Relaxed structures: Fm-3m NaCl(100) on F-43m BeTe(100)

2 cells of NaCl(100) on 2 of BeTe(100), with [010] along [001]; the film is strained by +1.7% and +1.7% in the plane and −0.4% along its normal. The learned potential PET-MAD placed the film on the substrate, for up to three pairs of terminations. DFT then relaxed up to 6 Å on each side of the interface, with the rest of the substrate held and the rest of the film rigid, and the same atoms of each slab alone.

The interface (14 Be, 14 Cl, 14 Na and 14 Te atoms), relaxed in r2SCAN+rVV10:
56
Lattice="3.9915 3.9915 0 -3.9915 3.9915 0 0 0 50.4" pbc="T T F"
Te -1.991 3.789 6.839
Te 1.998 4.192 6.841
Be -1.915 5.987 7.084
Be 0.003 0.01 8.304
Be 0.004 3.984 8.306
Te 0.015 1.995 9.762
Te -0.015 5.99 9.753
Be -1.996 1.996 11.159
Be 1.996 1.996 11.159
Te -1.996 3.992 12.571
Te 1.996 3.992 12.571
Be 0 0 13.982
Be 0 3.991 13.982
Te 0 1.996 15.393
Te 0 5.987 15.393
Be -1.996 1.996 16.804
Be 1.996 1.996 16.804
Te -1.996 3.992 18.215
Te 1.996 3.992 18.215
Be 0 0.006 19.62
Be 0 3.981 19.621
Te -0.001 1.99 21.042
Te -0.001 5.985 21.01
Be -1.965 5.965 22.433
Be 1.962 5.965 22.433
Te -2.103 3.989 23.869
Te 2.098 3.988 23.869
Be -0.003 3.556 24.718
Cl -0.003 2.695 26.651
Na -2.123 4.586 26.902
Na 2.114 4.586 26.903
Cl -0.004 6.465 27.094
Na -0.005 2.632 29.725
Cl -2.034 4.587 29.702
Cl 2.024 4.588 29.703
Na -0.005 6.553 29.737
Cl -0.005 2.591 32.484
Na -2.001 4.587 32.484
Na 1.991 4.587 32.484
Cl -0.005 6.582 32.484
Na -0.005 2.591 35.248
Cl -2.001 4.587 35.248
Cl 1.991 4.587 35.248
Na -0.005 6.582 35.248
Cl -0.005 2.591 38.011
Na -2.001 4.587 38.011
Na 1.991 4.587 38.011
Cl -0.005 6.582 38.011
Na 0.007 2.596 40.794
Cl -2 4.585 40.763
Cl 1.992 4.585 40.763
Na 0.006 6.587 40.794
Na -1.997 4.585 43.487
Na 1.994 4.585 43.487
Cl -0.003 2.588 43.589
Cl -0.003 6.579 43.589

The strained slab of Fm-3m NaCl(100) alone (14 Cl and 14 Na atoms), relaxed in r2SCAN+rVV10:
28
Lattice="3.9915 3.9915 0 -3.9915 3.9915 0 0 0 30.24" pbc="T T F"
Cl -0.006 2.569 6.78
Cl -0.005 6.56 6.786
Na -2.001 4.568 6.888
Na 1.989 4.562 6.886
Na -0.008 2.57 9.566
Cl -2.004 4.569 9.602
Cl 1.987 4.566 9.605
Na -0.004 6.564 9.568
Cl -0.005 2.575 12.355
Na -2.001 4.571 12.355
Na 1.991 4.571 12.355
Cl -0.005 6.566 12.355
Na -0.005 2.575 15.118
Cl -2.001 4.571 15.118
Cl 1.991 4.571 15.118
Na -0.005 6.566 15.118
Cl -0.005 2.575 17.882
Na -2.001 4.571 17.882
Na 1.991 4.571 17.882
Cl -0.005 6.566 17.882
Cl -2 4.569 20.634
Cl 1.992 4.569 20.634
Na 0.006 2.58 20.665
Na 0.006 6.571 20.665
Na -1.997 4.569 23.358
Na 1.994 4.569 23.358
Cl -0.003 2.572 23.46
Cl -0.003 6.563 23.46

The interface (14 Be, 14 Cl, 14 Na and 14 Te atoms), relaxed in r2SCAN+rVV10:
56
Lattice="3.9915 3.9915 0 -3.9915 3.9915 0 0 0 53.76" pbc="T T F"
Te -1.99 3.984 6.929
Be -3.439 3.992 8.688
Be -0.546 3.994 8.694
Te 0 1.996 9.94
Te 0.002 5.991 9.942
Be 1.996 2.022 11.364
Be 1.996 5.963 11.365
Te -1.996 3.992 12.767
Te 1.996 3.992 12.767
Be 0 0 14.179
Be 0 3.991 14.179
Te 0 1.996 15.59
Te 0 5.987 15.59
Be -1.996 1.996 17.001
Be 1.996 1.996 17.001
Te -1.996 3.992 18.412
Te 1.996 3.992 18.412
Be 0 0 19.823
Be 0 3.991 19.823
Te 0.003 1.997 21.237
Te 0.002 5.988 21.215
Be -1.968 5.991 22.629
Be 1.974 5.991 22.627
Te -1.993 3.995 24.054
Te 2.001 3.997 24.055
Be 0.005 0.535 25.322
Be 0.005 3.474 25.317
Te 0.016 2.008 27.059
Na -2 2.016 30.226
Na 1.966 2.014 30.242
Cl -0.016 4.043 30.167
Cl 3.975 3.986 30.171
Na -0.008 0.02 32.958
Cl -1.997 2.024 32.963
Cl 1.98 2.024 32.97
Na -0.008 4.026 32.956
Cl -0.005 0.03 35.734
Na -2.001 2.026 35.734
Na 1.991 2.026 35.734
Cl -0.005 4.022 35.734
Na -0.005 0.03 38.498
Cl -2.001 2.026 38.498
Cl 1.991 2.026 38.498
Na -0.005 4.022 38.498
Cl -0.005 0.03 41.261
Na -2.001 2.026 41.261
Na 1.991 2.026 41.261
Cl -0.005 4.022 41.261
Na 0.007 0.035 44.044
Cl -2 2.025 44.013
Cl 1.992 2.025 44.013
Na 0.007 4.027 44.044
Na -1.997 2.025 46.737
Na 1.994 2.025 46.737
Cl -0.002 0.027 46.839
Cl -0.002 4.019 46.839
